Relaxed structures from a DFT study of these cases:
- a 2-atom Sn cluster on Ru(0001), with a quarter layer of O in hcp hollows (2×2)
- a single Sn adatom on Ru(0001), with a quarter layer of O in hcp hollows (2×2)
- a 3-atom Sn cluster on Ru(0001), with a quarter layer of O in hcp hollows (2×2)
- a 4-atom Sn cluster on Ru(0001), with a quarter layer of O in hcp hollows (2×2)
- a 5-atom Sn cluster on Ru(0001), with a quarter layer of O in hcp hollows (2×2)
- a 6-atom Sn cluster on Ru(0001), with a quarter layer of O in hcp hollows (2×2)

They can include metastable forms and reference structures, such as a clean host or a free molecule. Learned potentials proposed many of the starting structures, and made any amorphous part.

A slab (O4Ru64Sn6), relaxed in RPBE with the first 32 atoms held:
74
Lattice="10.788 0 0 -5.394 9.3427 0 0 0 26" pbc="T T F"
Ru -0.004 1.56 2
Ru 2.693 1.56 2
Ru 5.39 1.56 2
Ru 8.087 1.56 2
Ru -1.353 3.896 2
Ru 1.344 3.896 2
Ru 4.041 3.896 2
Ru 6.738 3.896 2
Ru -2.701 6.231 2
Ru -0.004 6.231 2
Ru 2.693 6.231 2
Ru 5.39 6.231 2
Ru -4.05 8.567 2
Ru -1.353 8.567 2
Ru 1.344 8.567 2
Ru 4.041 8.567 2
Ru 1.344 0.781 4.126
Ru 4.041 0.781 4.126
Ru 6.738 0.781 4.126
Ru 9.435 0.781 4.126
Ru -0.004 3.117 4.126
Ru 2.693 3.117 4.126
Ru 5.39 3.117 4.126
Ru 8.087 3.117 4.126
Ru -1.353 5.453 4.126
Ru 1.344 5.453 4.126
Ru 4.041 5.453 4.126
Ru 6.738 5.453 4.126
Ru -2.701 7.788 4.126
Ru -0.004 7.788 4.126
Ru 2.693 7.788 4.126
Ru 5.39 7.788 4.126
Ru -2.705 6.233 6.245
Ru 2.695 1.54 6.276
Ru 8.089 1.545 6.338
Ru -0.011 1.562 6.256
Ru 5.393 1.56 6.255
Ru -1.341 3.905 6.322
Ru 1.334 3.9 6.318
Ru 4.061 3.905 6.277
Ru 6.74 3.899 6.326
Ru -0.007 6.204 6.28
Ru 2.688 6.234 6.263
Ru 5.394 6.214 6.293
Ru -4.036 8.569 6.287
Ru -1.369 8.574 6.293
Ru 1.357 8.578 6.314
Ru 4.022 8.576 6.324
Ru 1.409 0.743 8.409
Ru 3.946 0.744 8.427
Ru 2.712 3.107 8.354
Ru 5.378 3.214 8.437
Ru 4.099 5.408 8.423
Ru 6.658 5.417 8.444
Ru -0.019 7.773 8.379
Ru 5.392 7.782 8.38
Ru -2.71 7.878 8.432
Ru 6.744 0.773 8.546
Ru 8.09 3.131 8.461
Ru 0.011 3.165 8.543
Ru 1.301 5.432 8.478
Ru -1.338 5.466 8.457
Ru 2.684 7.81 8.541
Ru 9.408 0.753 8.559
O 0.147 1.501 9.738
O 5.207 1.654 9.675
O -2.818 6.323 9.675
O 2.764 6.109 9.767
Sn 8.024 1.765 10.813
Sn 1.85 3.723 10.785
Sn 0.919 8.293 10.768
Sn 4.386 8.3 10.786
Sn -1.126 4.407 10.921
Sn 2.62 9.15 13.058

A slab (O4Ru64Sn6), relaxed in PBEsol with the first 32 atoms held:
74
Lattice="10.788 0 0 -5.394 9.3427 0 0 0 26" pbc="T T F"
Ru -0.004 1.56 2
Ru 2.693 1.56 2
Ru 5.39 1.56 2
Ru 8.087 1.56 2
Ru -1.353 3.896 2
Ru 1.344 3.896 2
Ru 4.041 3.896 2
Ru 6.738 3.896 2
Ru -2.701 6.231 2
Ru -0.004 6.231 2
Ru 2.693 6.231 2
Ru 5.39 6.231 2
Ru -4.05 8.567 2
Ru -1.353 8.567 2
Ru 1.344 8.567 2
Ru 4.041 8.567 2
Ru 1.344 0.781 4.126
Ru 4.041 0.781 4.126
Ru 6.738 0.781 4.126
Ru 9.435 0.781 4.126
Ru -0.004 3.117 4.126
Ru 2.693 3.117 4.126
Ru 5.39 3.117 4.126
Ru 8.087 3.117 4.126
Ru -1.353 5.453 4.126
Ru 1.344 5.453 4.126
Ru 4.041 5.453 4.126
Ru 6.738 5.453 4.126
Ru -2.701 7.788 4.126
Ru -0.004 7.788 4.126
Ru 2.693 7.788 4.126
Ru 5.39 7.788 4.126
Ru 2.693 1.539 6.225
Ru -0.009 1.561 6.209
Ru 5.389 1.561 6.211
Ru 4.062 3.907 6.227
Ru -2.708 6.236 6.202
Ru -0.008 6.199 6.223
Ru 2.69 6.232 6.214
Ru 5.393 6.21 6.237
Ru -4.032 8.572 6.233
Ru -1.374 8.578 6.237
Ru 8.089 1.543 6.27
Ru -1.34 3.909 6.258
Ru 1.336 3.903 6.258
Ru 6.737 3.901 6.266
Ru 1.358 8.578 6.251
Ru 4.022 8.577 6.259
Ru 1.417 0.739 8.314
Ru 3.942 0.74 8.327
Ru 2.716 3.106 8.264
Ru 5.379 3.217 8.336
Ru 4.11 5.403 8.326
Ru 6.657 5.413 8.341
Ru -1.334 5.465 8.347
Ru -0.021 7.771 8.273
Ru 5.396 7.781 8.278
Ru -2.708 7.881 8.329
Ru 6.749 0.767 8.414
Ru 9.404 0.752 8.427
Ru 8.089 3.13 8.353
Ru 0.009 3.17 8.409
Ru 1.296 5.434 8.372
Ru 2.687 7.813 8.411
O 5.228 1.642 9.509
O -2.807 6.315 9.511
O 0.127 1.511 9.563
O 2.761 6.125 9.593
Sn 8.024 1.737 10.627
Sn 1.775 3.777 10.605
Sn 0.97 8.297 10.584
Sn 4.351 8.329 10.596
Sn -1.166 4.317 10.718
Sn 2.63 9.17 12.816
